Relaxed structures from a DFT study of interstitial H in amorphous In-Ga-Zn oxide (In:Ga:Zn = 1:3:6)

They can include metastable forms and reference structures, such as a clean host or a free molecule. Learned potentials proposed many of the starting structures, and made any amorphous part.

A periodic cell (Ga21HIn7O84Zn42, charge +1), relaxed in r2SCAN:
155
Lattice="12.5287 0 0 0 12.5287 0 0 0 12.5287" pbc="T T T"
Zn 9.3 4.331 0.035
O 10.447 5.971 0.041
O 4.866 4.2 0.052
O 1.636 5.155 0.101
O 4.645 12.037 0.224
Zn 11.683 1.801 0.334
Zn 3.559 5.606 0.528
In 8.453 8.877 0.557
Ga 9.391 12.186 0.647
O 6.499 1.903 0.829
O 7.338 5.14 0.841
O 10.517 3.179 0.978
O 3.209 9.398 1.043
O 6.606 9.714 1.047
Ga 6.269 3.648 1.336
Zn 4.952 8.583 1.326
O 9.665 10.453 1.312
O 0.138 10.038 1.535
Zn 1.918 2.086 1.626
Zn 4.96 0.777 1.684
O 0.077 6.673 1.745
Zn 1.467 8.493 1.672
O 0.23 0.942 1.757
Zn 1.134 11.727 1.876
Ga 1.224 5.269 1.982
Zn 10.68 6.742 2.006
O 8.771 7.542 2.069
O 9.4 0.658 2.166
O 2.94 5.834 2.323
O 0.996 3.573 2.545
Ga 11.128 10.186 2.532
O 3.307 1.161 2.572
Zn 7.947 5.844 2.575
O 6.46 0 2.7
Ga 9.996 3.417 2.697
Zn 7.013 10.778 2.704
O 8.124 3.111 2.791
O 5.209 3.528 2.785
Ga 7.782 1.25 2.865
Zn 11.226 0.781 3.024
O 9.875 5.236 3.035
O 4.991 7.95 3.121
O 10.947 8.553 3.346
Ga 3.488 7.022 3.598
O 1.963 8.112 3.601
O 1.942 11.369 3.676
O 11.331 11.55 3.738
Zn 9.035 8.514 3.843
O 11.034 2.507 3.988
Ga 2.755 0.446 4.138
O 7.552 9.678 4.073
Ga 5.298 4.594 4.185
O 7.011 5.399 4.211
Zn 0.051 8.045 4.413
In 0.66 3.044 4.515
Zn 5.742 9.052 4.493
O 7.907 1.41 4.739
Zn 2.511 9.707 4.67
Zn 7.697 3.433 4.784
O 1.194 1.116 4.918
Zn 10.048 5.696 4.932
O 4.268 5.9 4.856
Zn 0.297 11.677 4.969
O 11.863 6.374 5.069
O 4.085 0.468 5.401
O 9.035 7.33 5.4
O 4.268 9.995 5.377
O 1.681 4.647 5.459
O 0.657 9.618 5.471
Zn 7.144 6.719 5.633
O 5.741 3.381 5.654
O 9.219 4.097 5.813
Zn 10.333 2.471 5.89
Ga 8.015 0.305 6.177
Ga 5.091 1.737 6.212
Ga 0.212 5.397 6.3
O 6.346 8.373 6.277
O 12.041 3.513 6.412
Zn 3.067 5.725 6.372
O 8.627 11.142 6.491
Zn 4.648 11.515 6.528
O 3.004 7.589 6.747
Zn 7.807 9.502 6.696
O 9.595 1.032 6.936
O 6.331 0.513 6.981
H 0.195 3.113 7.046
Zn 10.051 7.781 6.987
O 12.34 11.759 6.987
Zn 4.529 8.643 7.064
Ga 0.231 9.885 7.235
O 7.122 5.796 7.345
Zn 10.351 11.571 7.338
Zn 5.748 4.392 7.435
O 11.043 9.331 7.601
O 10.592 6.021 7.673
In 8.962 4.693 7.827
O 0.768 6.177 7.849
O 4.345 2 7.897
O 3.854 4.691 7.851
Zn 0.662 0.546 8.189
O 1.169 2.584 8.21
O 4.301 10.599 8.168
O 8.597 8.482 8.276
Ga 2.962 3.083 8.435
Zn 2.086 7.634 8.432
O 7.116 3.388 8.488
O 1.401 9.46 8.525
Zn 6.137 1.585 8.819
Zn 9.395 1.566 8.828
O 10.123 3.329 8.883
Ga 11.884 6.107 9
In 7.098 7.18 8.966
O 5.306 8.137 8.994
O 11.427 0.88 9.225
Zn 2.534 10.833 9.204
O 9.678 11.294 9.319
O 1.924 0.047 9.525
In 12.005 2.935 9.586
In 10.247 9.213 9.628
O 7.823 0.979 9.748
Zn 3.972 5.588 9.672
Ga 5.085 9.818 9.661
O 8.47 5.686 9.805
Zn 7.921 11.606 9.97
Ga 7.265 4.225 10.128
O 2.656 6.834 10.074
O 3.17 3.658 10.222
O 5.893 5.507 10.212
O 11.338 7.4 10.2
O 12.401 4.896 10.325
Ga 11.047 12.065 10.418
O 6.505 10.527 10.488
O 5.615 1.951 10.71
O 11.719 10.396 10.676
O 3.575 9.932 10.796
Zn 9.614 6.665 11.002
O 8.836 8.456 11.147
Zn 1.724 0.723 11.296
O 0.322 2.212 11.353
O 8.093 3.272 11.445
Zn 1.578 3.686 11.44
Ga 4.245 2.784 11.537
Zn 3.022 8.069 11.479
Ga 7.242 1.572 11.609
In -0.001 6.454 11.949
O 10.683 0.282 12.05
Zn 6.023 5.926 12.121
Zn 0.387 10.002 12.052
O 7.869 12.338 12.139
O 1.146 8.195 12.189
Zn 6.258 11.188 12.3
O 2.78 2.06 12.375
O 1.648 11.607 12.414
O 4.621 7.174 12.49
Ga 3.326 10.845 12.462

A periodic cell (Ga21HIn7O84Zn42, charge +1), relaxed in HSE06:
155
Lattice="12.5287 0 0 0 12.5287 0 0 0 12.5287" pbc="T T T"
O 4.844 4.202 0.035
Zn 9.305 4.308 0.026
O 10.441 5.953 0.021
O 1.616 5.146 0.097
O 4.65 12.007 0.249
Zn 11.683 1.798 0.325
Zn 3.543 5.604 0.526
In 8.47 8.886 0.57
Ga 9.385 12.198 0.652
O 6.455 1.919 0.798
O 7.315 5.131 0.843
O 10.513 3.17 0.987
O 3.203 9.379 1.018
O 6.62 9.704 1.036
Ga 6.236 3.65 1.318
Zn 4.952 8.576 1.324
O 9.651 10.469 1.329
O 0.129 10.041 1.53
Zn 1.936 2.088 1.634
Zn 4.977 0.768 1.689
O 0.242 0.947 1.745
O 0.056 6.652 1.732
Zn 1.458 8.49 1.664
Zn 1.128 11.726 1.87
Ga 1.213 5.263 1.973
Zn 10.666 6.719 1.992
O 8.775 7.536 2.059
O 9.418 0.663 2.172
O 2.912 5.859 2.306
Ga 11.128 10.194 2.532
O 3.322 1.162 2.579
O 1.012 3.578 2.563
Zn 7.942 5.833 2.564
O 6.499 0.009 2.694
Ga 9.994 3.41 2.702
Zn 7.037 10.778 2.68
O 8.131 3.093 2.808
O 5.196 3.56 2.773
Ga 7.819 1.239 2.908
Zn 11.25 0.791 3.021
O 9.866 5.226 3.04
O 4.968 7.966 3.126
O 10.944 8.57 3.346
Ga 3.475 7.025 3.587
O 1.952 8.114 3.598
O 1.944 11.38 3.678
O 11.347 11.557 3.727
Zn 9.034 8.511 3.841
O 11.043 2.514 3.989
Ga 2.755 0.454 4.136
O 7.547 9.676 4.056
Ga 5.3 4.6 4.183
O 7.006 5.404 4.212
Zn 0.041 8.054 4.418
In 0.666 3.051 4.521
Zn 5.743 9.057 4.495
Zn 2.507 9.711 4.657
O 7.928 1.408 4.766
Zn 7.697 3.44 4.788
O 4.244 5.889 4.83
O 1.201 1.131 4.906
Zn 10.047 5.699 4.933
Zn 0.299 11.67 4.971
O 11.857 6.384 5.092
O 4.078 0.474 5.403
O 9.043 7.34 5.407
O 4.263 9.993 5.379
O 1.669 4.646 5.466
O 0.657 9.623 5.481
O 5.737 3.376 5.644
Zn 7.163 6.718 5.642
O 9.218 4.097 5.826
Zn 10.331 2.47 5.885
Ga 8.017 0.307 6.202
Ga 5.088 1.736 6.21
Ga 0.211 5.397 6.306
O 6.354 8.373 6.272
O 12.046 3.513 6.413
Zn 3.073 5.719 6.368
O 8.619 11.143 6.501
Zn 4.634 11.514 6.522
Zn 7.819 9.49 6.717
O 3.024 7.573 6.768
O 9.595 1.034 6.95
O 6.33 0.525 6.981
H 0.191 3.117 7.047
Zn 10.062 7.769 7.005
O 12.336 11.759 6.99
Zn 4.537 8.645 7.063
Ga 0.227 9.893 7.239
O 7.134 5.785 7.348
Zn 10.346 11.573 7.346
Zn 5.754 4.379 7.43
O 11.048 9.329 7.615
O 10.588 6.011 7.69
O 3.858 4.68 7.845
In 8.97 4.687 7.834
O 4.337 2.006 7.884
O 0.756 6.181 7.85
Zn 0.655 0.547 8.2
O 1.162 2.592 8.215
O 4.313 10.601 8.17
O 8.606 8.472 8.291
Ga 2.957 3.082 8.43
Zn 2.078 7.639 8.432
O 7.12 3.39 8.491
O 1.405 9.471 8.516
Zn 6.131 1.586 8.817
Zn 9.397 1.575 8.836
O 10.126 3.336 8.899
In 7.104 7.169 8.946
Ga 11.883 6.104 9.005
O 5.344 8.151 8.993
O 11.424 0.881 9.24
Zn 2.548 10.833 9.201
O 9.681 11.288 9.331
O 1.927 0.045 9.521
In 12.005 2.936 9.585
In 10.262 9.217 9.636
Zn 3.97 5.579 9.66
Ga 5.095 9.821 9.659
O 7.821 0.986 9.753
O 8.466 5.695 9.805
Zn 7.928 11.619 9.98
Ga 7.27 4.235 10.121
O 2.678 6.844 10.069
O 3.167 3.651 10.212
O 5.898 5.504 10.205
O 11.341 7.399 10.198
O 12.397 4.893 10.322
Ga 11.044 12.063 10.424
O 6.506 10.54 10.481
O 5.595 1.932 10.701
O 11.72 10.401 10.676
O 3.587 9.934 10.792
Zn 9.614 6.686 10.995
O 8.879 8.485 11.175
Zn 1.725 0.719 11.293
O 0.315 2.213 11.343
O 8.075 3.275 11.44
Zn 1.58 3.68 11.433
Ga 4.239 2.78 11.527
Zn 3.018 8.071 11.483
Ga 7.221 1.578 11.603
In 12.516 6.441 11.951
O 10.678 0.273 12.053
Zn 6.007 5.916 12.111
Zn 0.388 9.994 12.05
O 7.866 12.355 12.148
O 1.128 8.176 12.185
Zn 6.265 11.183 12.294
O 2.775 2.066 12.366
O 1.657 11.599 12.41
O 4.617 7.165 12.497
Ga 3.329 10.835 12.459

A periodic cell (Ga21HIn7O84Zn42, charge -1), relaxed in r2SCAN:
155
Lattice="12.5287 0 0 0 12.5287 0 0 0 12.5287" pbc="T T T"
Zn 9.325 4.288 0.013
O 10.44 5.938 0.046
O 4.769 4.363 0.074
O 4.684 12.007 0.086
O 1.586 5.105 0.152
Zn 11.69 1.805 0.275
O 5.984 2.062 0.468
Zn 3.462 5.743 0.479
In 8.456 8.872 0.505
Ga 9.359 12.242 0.663
O 7.294 5.113 0.85
O 6.591 9.735 0.886
O 10.491 3.129 1.008
O 3.196 9.445 1.06
Ga 6.13 3.696 1.327
Zn 4.944 8.626 1.314
O 9.649 10.469 1.257
O 0.125 10.04 1.488
Zn 4.921 0.749 1.569
O 0.252 0.927 1.683
Zn 1.933 2.081 1.668
Zn 1.474 8.518 1.671
O 0.061 6.622 1.8
Zn 1.163 11.713 1.848
Zn 10.666 6.718 2.005
O 8.776 7.537 2.023
Ga 1.228 5.222 2.064
O 9.446 0.592 2.26
O 2.92 5.908 2.306
O 6.49 0.074 2.537
O 3.307 1.057 2.533
Zn 7.936 5.847 2.545
Ga 11.118 10.211 2.487
Zn 6.971 10.823 2.511
Ga 9.965 3.362 2.736
O 1.064 3.533 2.671
O 5.166 3.558 2.822
O 8.085 3.002 2.857
Zn 11.328 0.803 3.038
Ga 7.864 1.142 3.041
O 9.854 5.204 3.043
O 4.946 8.03 3.126
O 10.931 8.582 3.309
Ga 3.466 7.059 3.614
O 1.936 8.149 3.609
O 1.976 11.324 3.641
O 11.407 11.543 3.704
Zn 9.006 8.556 3.791
O 7.519 9.736 3.885
O 10.995 2.458 3.997
Ga 2.824 0.368 4.138
Ga 5.321 4.673 4.189
O 7.01 5.48 4.181
Zn 0.038 8.092 4.406
Zn 5.747 9.169 4.467
In 0.748 3.071 4.718
Zn 2.56 9.717 4.702
O 1.228 1.06 4.866
O 7.751 1.286 4.874
Zn 7.627 3.329 4.866
Zn 9.93 5.699 4.929
O 4.253 5.948 4.868
Zn 0.345 11.669 4.968
O 1.529 5.001 5.282
O 11.622 6.673 5.338
O 4.226 0.474 5.356
H 3.09 3.01 5.396
O 8.971 7.426 5.38
O 4.302 10.107 5.392
O 0.704 9.633 5.497
O 5.745 3.452 5.634
Zn 7.1 6.769 5.637
O 9.126 4.105 5.82
Ga 4.325 2.211 5.942
Zn 10.402 2.559 5.965
Ga 8.09 0.155 6.243
O 6.37 8.472 6.226
O 11.975 3.658 6.287
Ga 0.05 5.43 6.319
O 8.866 11.015 6.294
Zn 2.988 5.733 6.364
Zn 4.872 11.629 6.596
Zn 7.984 9.401 6.653
O 3.056 7.609 6.775
Zn 10.298 7.715 6.812
O 9.636 1.019 6.929
Zn 4.561 8.709 7.036
O 12.43 11.748 7.01
O 7.106 5.85 7.343
Ga 0.284 9.869 7.265
Zn 10.46 11.575 7.302
Zn 5.757 4.442 7.397
O 6.638 12.46 7.424
O 11.109 9.281 7.605
O 4.386 1.967 7.794
O 3.842 4.67 7.836
O 10.557 6.013 7.764
O 0.729 6.232 7.843
In 8.944 4.685 7.865
O 4.298 10.571 8.141
Zn 0.731 0.544 8.217
O 1.308 2.5 8.286
O 8.636 8.43 8.252
O 7.169 3.403 8.383
Zn 2.098 7.609 8.43
Ga 3.048 3.033 8.529
Zn 6.206 1.606 8.59
O 1.409 9.436 8.592
Zn 9.462 1.571 8.834
O 10.195 3.319 8.842
Ga 11.888 6.124 9.038
In 7.143 7.162 9.018
O 5.35 8.121 8.999
Zn 7.674 11.68 9.139
O 11.456 0.849 9.23
Zn 2.581 10.817 9.179
O 9.607 11.286 9.191
O 2.002 0.02 9.548
In 12.115 2.952 9.457
In 10.175 9.187 9.579
Ga 5.119 9.806 9.625
O 7.867 0.999 9.739
Zn 3.966 5.549 9.68
O 8.422 5.596 9.84
Ga 7.12 4.089 10.123
O 2.643 6.794 10.084
O 5.873 5.497 10.2
O 3.247 3.65 10.283
O 12.415 4.894 10.329
O 11.319 7.402 10.25
O 6.568 10.643 10.278
Ga 10.906 12.054 10.384
O 5.759 2.358 10.464
O 11.57 10.384 10.711
O 3.618 9.893 10.78
Zn 9.604 6.595 10.976
O 8.746 8.361 11.098
Zn 1.745 0.732 11.297
O 0.348 2.216 11.312
O 8.125 3.262 11.444
Zn 3.011 8.078 11.434
Ga 7.246 1.594 11.499
Zn 1.659 3.635 11.475
Ga 4.399 2.782 11.656
O 10.618 0.313 12.018
In 12.522 6.412 11.977
Zn 0.344 9.991 12.005
Zn 5.999 5.95 12.101
Zn 6.341 11.229 12.093
O 1.139 8.178 12.196
O 7.778 12.523 12.322
O 2.848 2.052 12.39
Ga 3.335 10.836 12.416
O 1.647 11.58 12.367
O 4.623 7.246 12.462

A periodic cell (Ga21HIn7O84Zn42, charge -1), relaxed in HSE06:
155
Lattice="12.5287 0 0 0 12.5287 0 0 0 12.5287" pbc="T T T"
O 10.441 5.918 0.018
O 4.742 4.358 0.058
O 1.567 5.098 0.143
O 4.684 11.993 0.103
Zn 11.691 1.79 0.27
O 5.971 2.073 0.465
Zn 3.444 5.736 0.48
In 8.468 8.886 0.523
Ga 9.351 12.251 0.667
O 7.25 5.12 0.858
O 6.604 9.73 0.887
O 10.492 3.114 1.017
O 3.192 9.445 1.048
Ga 6.092 3.709 1.311
Zn 4.938 8.624 1.308
O 9.644 10.482 1.269
O 0.119 10.043 1.484
Zn 4.933 0.744 1.576
O 0.258 0.929 1.679
Zn 1.94 2.081 1.676
Zn 1.472 8.522 1.662
O 0.04 6.603 1.778
Zn 1.158 11.711 1.845
Ga 1.212 5.218 2.048
Zn 10.653 6.688 1.984
O 8.785 7.531 2.012
O 9.445 0.593 2.262
O 2.889 5.924 2.294
O 6.506 0.073 2.543
O 3.317 1.065 2.54
Zn 7.932 5.837 2.535
Ga 11.12 10.218 2.489
Zn 6.979 10.82 2.514
Ga 9.96 3.356 2.739
O 1.066 3.54 2.678
O 5.16 3.579 2.819
O 8.096 2.993 2.88
Zn 11.332 0.809 3.033
O 9.848 5.195 3.046
Ga 7.872 1.141 3.056
O 4.924 8.041 3.122
O 10.932 8.601 3.313
Ga 3.455 7.058 3.601
O 1.931 8.152 3.606
O 1.98 11.339 3.645
O 11.421 11.551 3.694
Zn 9.011 8.548 3.788
O 7.514 9.719 3.878
O 10.992 2.458 3.993
Ga 2.823 0.383 4.138
Ga 5.326 4.677 4.19
O 7.006 5.487 4.18
Zn 0.031 8.106 4.413
Zn 5.746 9.152 4.474
In 0.76 3.079 4.717
Zn 2.561 9.725 4.689
O 4.242 5.945 4.843
O 1.236 1.08 4.862
O 7.75 1.276 4.884
Zn 7.631 3.324 4.872
Zn 9.937 5.693 4.933
Zn 0.349 11.672 4.968
O 1.539 4.99 5.292
O 11.63 6.668 5.345
O 4.217 0.477 5.361
H 3.095 3.01 5.396
O 8.983 7.429 5.388
O 4.304 10.103 5.396
O 0.708 9.642 5.503
O 5.744 3.453 5.63
Zn 7.121 6.762 5.645
O 9.123 4.105 5.837
Ga 4.332 2.209 5.944
Zn 10.406 2.563 5.954
O 6.378 8.461 6.229
Ga 8.091 0.156 6.255
O 11.98 3.666 6.261
Ga 0.064 5.428 6.316
O 8.857 11.017 6.299
Zn 3.006 5.732 6.359
Zn 4.872 11.627 6.593
Zn 7.997 9.387 6.659
O 3.076 7.595 6.796
Zn 10.316 7.703 6.82
O 9.635 1.022 6.931
Zn 4.567 8.712 7.04
O 12.422 11.751 7.01
O 7.115 5.836 7.347
Ga 0.278 9.88 7.264
Zn 10.452 11.579 7.304
Zn 5.763 4.426 7.399
O 6.642 12.468 7.431
O 11.112 9.278 7.612
O 4.383 1.972 7.791
O 3.846 4.658 7.832
O 10.543 6.007 7.775
O 0.713 6.234 7.841
In 8.948 4.678 7.875
O 4.313 10.566 8.145
Zn 0.722 0.548 8.226
O 1.297 2.508 8.294
O 8.64 8.432 8.273
O 7.174 3.404 8.396
Zn 2.084 7.611 8.428
Ga 3.041 3.032 8.52
Zn 6.204 1.605 8.601
O 1.412 9.447 8.577
Zn 9.469 1.576 8.832
O 10.203 3.325 8.853
Ga 11.88 6.119 9.036
In 7.149 7.154 8.991
O 5.383 8.13 9.014
O 11.454 0.851 9.244
Zn 2.595 10.815 9.171
O 9.611 11.285 9.196
Zn 7.68 11.692 9.159
O 2.004 0.016 9.538
In 12.114 2.952 9.467
In 10.184 9.192 9.581
Ga 5.129 9.808 9.629
Zn 3.962 5.538 9.67
O 7.877 1.008 9.751
O 8.414 5.609 9.841
Ga 7.125 4.101 10.123
O 2.655 6.798 10.075
O 5.872 5.49 10.198
O 11.324 7.402 10.242
O 3.244 3.637 10.271
O 12.406 4.894 10.323
O 6.561 10.659 10.285
Ga 10.903 12.05 10.386
O 5.754 2.343 10.468
O 11.571 10.386 10.707
O 3.626 9.897 10.778
Zn 9.602 6.624 10.97
O 8.79 8.399 11.131
Zn 1.747 0.727 11.288
O 0.344 2.217 11.308
O 8.111 3.272 11.447
Zn 3.007 8.082 11.426
Ga 7.239 1.604 11.5
Zn 1.665 3.625 11.471
Ga 4.393 2.775 11.646
O 10.61 0.301 12.019
In 12.517 6.405 11.968
Zn 0.344 9.985 12.003
Zn 5.974 5.949 12.093
Zn 6.345 11.232 12.102
O 1.129 8.164 12.192
O 7.773 0.012 12.332
O 2.844 2.051 12.381
Ga 3.335 10.835 12.411
O 1.652 11.575 12.363
Zn 9.36 4.26 12.513
O 4.603 7.241 12.466

A periodic cell (Ga21HIn7O84Zn42, charge +1), relaxed in r2SCAN:
155
Lattice="12.5287 0 0 0 12.5287 0 0 0 12.5287" pbc="T T T"
Zn 9.316 4.355 0.001
O 10.47 5.981 0.008
O 4.915 4.181 0.095
O 1.632 5.107 0.126
Zn 11.694 1.829 0.23
O 4.652 12.04 0.212
Zn 3.57 5.558 0.546
In 8.462 8.876 0.512
Ga 9.416 12.171 0.578
O 7.376 5.144 0.843
O 6.54 1.876 0.866
O 10.517 3.175 0.925
O 3.234 9.382 0.997
O 6.61 9.699 1.014
O 9.703 10.44 1.242
Zn 4.965 8.555 1.322
Ga 6.34 3.636 1.388
O 0.162 10.046 1.494
Zn 1.484 8.503 1.648
Zn 4.929 0.756 1.692
O 0.209 0.97 1.696
Zn 1.891 2.119 1.654
O 0.075 6.67 1.72
Zn 1.132 11.757 1.838
Ga 1.207 5.262 2.001
Zn 10.681 6.739 1.974
O 8.787 7.558 2.039
O 9.352 0.645 2.092
O 2.918 5.854 2.313
Ga 11.149 10.162 2.484
O 3.292 1.186 2.576
Ga 9.943 3.399 2.628
Zn 7.928 5.888 2.577
O 8.067 3.119 2.735
O 1.019 3.598 2.675
Zn 7.008 10.756 2.674
O 6.414 12.49 2.706
Ga 7.73 1.236 2.784
O 5.217 3.529 2.796
Zn 11.176 0.751 2.934
O 9.853 5.222 2.974
O 5.005 7.92 3.125
O 10.979 8.54 3.325
Ga 3.477 7.031 3.594
O 1.977 8.141 3.576
O 1.95 11.384 3.635
O 11.329 11.537 3.675
Zn 9.071 8.519 3.822
O 10.906 2.436 3.908
O 7.578 9.665 4.04
Ga 2.726 0.473 4.138
Ga 5.249 4.609 4.19
O 6.944 5.452 4.186
Zn 0.082 8.022 4.413
Zn 5.768 9.045 4.477
In 0.439 2.982 4.559
Zn 2.532 9.741 4.642
O 7.876 1.409 4.668
Zn 7.646 3.429 4.73
O 4.102 5.822 4.85
O 1.134 1.089 4.892
Zn 10.124 5.661 4.851
O 12.015 6.252 4.93
Zn 0.28 11.674 4.921
O 4.303 10.019 5.338
O 4.016 0.51 5.441
O 9.115 7.295 5.358
O 0.673 9.621 5.442
Zn 7.215 6.726 5.627
O 5.737 3.393 5.651
O 9.125 4.156 5.754
Zn 10.257 2.526 5.861
O 1.722 4.367 5.878
Ga 8.013 0.299 6.104
Ga 5.107 1.738 6.203
O 11.854 3.579 6.248
O 6.398 8.389 6.258
Ga 12.489 5.327 6.42
O 8.688 11.156 6.431
Zn 3.071 5.772 6.501
Zn 4.71 11.533 6.492
H 1.636 3.73 6.626
O 3.049 7.639 6.747
Zn 7.852 9.53 6.674
O 6.328 0.459 6.907
O 9.54 1.077 6.908
Zn 10.085 7.782 6.952
O 12.356 11.77 6.953
Zn 4.581 8.684 7.051
Ga 0.253 9.904 7.207
O 7.171 5.823 7.344
Zn 10.377 11.685 7.31
Zn 5.814 4.406 7.423
O 10.741 5.995 7.59
O 11.1 9.283 7.588
In 9.022 4.715 7.782
O 0.823 6.208 7.796
O 4.456 2.005 7.93
O 3.944 4.707 7.905
Zn 0.743 0.593 8.096
O 4.341 10.596 8.136
O 1.351 2.616 8.173
O 8.647 8.478 8.235
Zn 2.127 7.69 8.434
Ga 3.104 3.079 8.53
O 7.168 3.399 8.479
O 1.427 9.497 8.502
Zn 6.181 1.598 8.838
Zn 9.409 1.62 8.807
O 10.163 3.367 8.875
Ga 11.987 6.171 9.008
In 7.145 7.201 8.97
O 5.346 8.142 8.986
O 11.467 0.9 9.117
Zn 2.575 10.86 9.171
O 9.704 11.322 9.271
In 12.112 2.972 9.387
O 1.953 0.068 9.484
In 10.28 9.244 9.589
Ga 5.113 9.826 9.643
O 7.848 1 9.733
Zn 4.045 5.635 9.705
O 8.546 5.697 9.754
Zn 7.955 11.626 9.96
Ga 7.33 4.253 10.105
O 2.692 6.859 10.06
O 5.968 5.539 10.227
O 11.37 7.43 10.184
O 3.25 3.698 10.288
O 12.471 4.911 10.287
Ga 11.098 12.106 10.341
O 6.535 10.538 10.464
O 11.749 10.43 10.629
O 5.614 1.911 10.748
O 3.599 9.941 10.77
Zn 9.656 6.687 10.97
O 8.848 8.465 11.096
O 0.323 2.22 11.233
Zn 1.728 0.737 11.26
O 8.096 3.281 11.441
Zn 1.579 3.681 11.406
Zn 3.05 8.075 11.49
Ga 7.254 1.577 11.616
Ga 4.27 2.768 11.602
O 10.687 0.301 11.975
In 0.03 6.439 11.953
Zn 0.401 10.005 12.011
Zn 6.045 5.903 12.146
O 7.875 12.329 12.101
O 1.158 8.193 12.168
Zn 6.26 11.188 12.277
O 2.758 2.069 12.391
Ga 3.336 10.848 12.435
O 1.661 11.615 12.379
O 4.623 7.137 12.497

A periodic cell (Ga21HIn7O84Zn42, charge +1), relaxed in HSE06:
155
Lattice="12.5287 0 0 0 12.5287 0 0 0 12.5287" pbc="T T T"
O 4.899 4.182 0.084
O 1.615 5.1 0.124
Zn 11.691 1.825 0.227
O 4.658 12.009 0.234
Zn 3.56 5.554 0.548
In 8.478 8.886 0.527
Ga 9.408 12.182 0.581
O 6.505 1.889 0.834
O 7.362 5.13 0.846
O 10.508 3.167 0.934
O 3.229 9.361 0.97
O 6.623 9.691 1.003
Zn 4.965 8.546 1.318
O 9.694 10.454 1.255
Ga 6.321 3.631 1.378
O 0.156 10.048 1.49
Zn 1.476 8.499 1.639
Zn 4.947 0.75 1.692
O 0.222 0.975 1.687
Zn 1.909 2.12 1.661
O 0.056 6.648 1.711
Zn 1.129 11.755 1.833
Ga 1.198 5.258 1.994
Zn 10.667 6.714 1.961
O 8.789 7.551 2.03
O 9.364 0.646 2.097
O 2.894 5.876 2.3
Ga 11.149 10.17 2.483
O 3.307 1.186 2.581
Ga 9.937 3.391 2.632
Zn 7.925 5.876 2.569
O 8.066 3.1 2.744
O 1.032 3.605 2.689
Zn 7.021 10.758 2.653
O 6.446 12.501 2.706
Ga 7.763 1.225 2.829
O 5.209 3.555 2.787
Zn 11.194 0.757 2.93
O 9.844 5.21 2.984
O 4.983 7.935 3.129
O 10.975 8.557 3.322
Ga 3.465 7.034 3.584
O 1.969 8.145 3.573
O 1.954 11.395 3.635
O 11.345 11.543 3.665
Zn 9.069 8.515 3.82
O 10.912 2.438 3.903
O 7.571 9.662 4.021
Ga 2.727 0.48 4.134
Ga 5.249 4.615 4.188
O 6.938 5.455 4.187
Zn 0.074 8.037 4.411
Zn 5.768 9.047 4.481
In 0.443 2.984 4.557
Zn 2.53 9.747 4.63
O 7.899 1.41 4.695
Zn 7.644 3.437 4.734
O 4.08 5.811 4.825
O 1.138 1.101 4.878
Zn 10.125 5.662 4.859
Zn 0.285 11.673 4.924
O 12.007 6.273 4.952
O 4.299 10.019 5.341
O 4.009 0.518 5.443
O 9.122 7.304 5.364
O 0.674 9.631 5.451
O 5.731 3.389 5.641
Zn 7.232 6.724 5.635
O 9.122 4.154 5.769
Zn 10.257 2.526 5.854
O 1.715 4.364 5.889
Ga 8.013 0.304 6.13
Ga 5.1 1.74 6.203
O 11.853 3.594 6.218
O 6.404 8.387 6.255
Ga 12.497 5.33 6.418
O 8.672 11.159 6.445
Zn 3.083 5.763 6.493
Zn 4.694 11.535 6.49
H 1.62 3.732 6.634
Zn 7.859 9.52 6.701
O 3.068 7.622 6.766
O 6.324 0.474 6.908
O 9.544 1.078 6.92
Zn 10.092 7.77 6.972
O 12.349 11.773 6.958
Zn 4.587 8.685 7.051
Ga 0.246 9.914 7.21
O 7.182 5.811 7.346
Zn 10.369 11.685 7.317
Zn 5.821 4.391 7.419
O 10.733 5.985 7.599
O 11.101 9.284 7.599
In 9.028 4.709 7.789
O 0.807 6.207 7.8
O 4.446 2.015 7.919
O 3.95 4.701 7.901
Zn 0.734 0.594 8.115
O 4.351 10.595 8.138
O 1.339 2.628 8.185
O 8.653 8.468 8.252
Zn 2.115 7.692 8.431
Ga 3.097 3.083 8.524
O 7.175 3.399 8.481
O 1.429 9.507 8.489
Zn 6.176 1.6 8.835
Zn 9.413 1.628 8.815
O 10.177 3.372 8.873
In 7.148 7.187 8.948
Ga 11.979 6.163 9.01
O 5.38 8.152 8.986
O 11.467 0.903 9.139
Zn 2.587 10.858 9.169
O 9.709 11.315 9.281
In 12.112 2.971 9.405
O 1.958 0.066 9.482
In 10.294 9.247 9.597
Ga 5.121 9.826 9.641
O 7.848 1.007 9.735
Zn 4.045 5.632 9.693
O 8.543 5.703 9.752
Zn 7.961 11.639 9.966
Ga 7.333 4.259 10.097
O 2.711 6.87 10.054
O 5.974 5.537 10.221
O 11.371 7.428 10.176
O 3.249 3.693 10.278
O 12.461 4.911 10.288
Ga 11.093 12.101 10.348
O 6.535 10.552 10.451
O 11.75 10.432 10.631
O 5.602 1.901 10.736
O 3.611 9.943 10.766
Zn 9.655 6.708 10.963
O 8.889 8.494 11.127
O 0.323 2.223 11.236
Zn 1.735 0.734 11.26
O 8.085 3.283 11.429
Zn 1.589 3.674 11.406
Zn 3.044 8.075 11.495
Ga 7.239 1.584 11.608
Ga 4.271 2.769 11.591
O 10.684 0.291 11.98
In 0.018 6.424 11.955
Zn 0.403 9.996 12.01
Zn 6.033 5.888 12.139
O 7.874 12.344 12.105
O 1.138 8.172 12.165
Zn 6.268 11.183 12.265
O 2.763 2.074 12.383
Ga 3.34 10.838 12.43
O 1.672 11.606 12.376
Zn 9.316 4.337 12.524
O 10.465 5.966 12.518
O 4.623 7.126 12.503
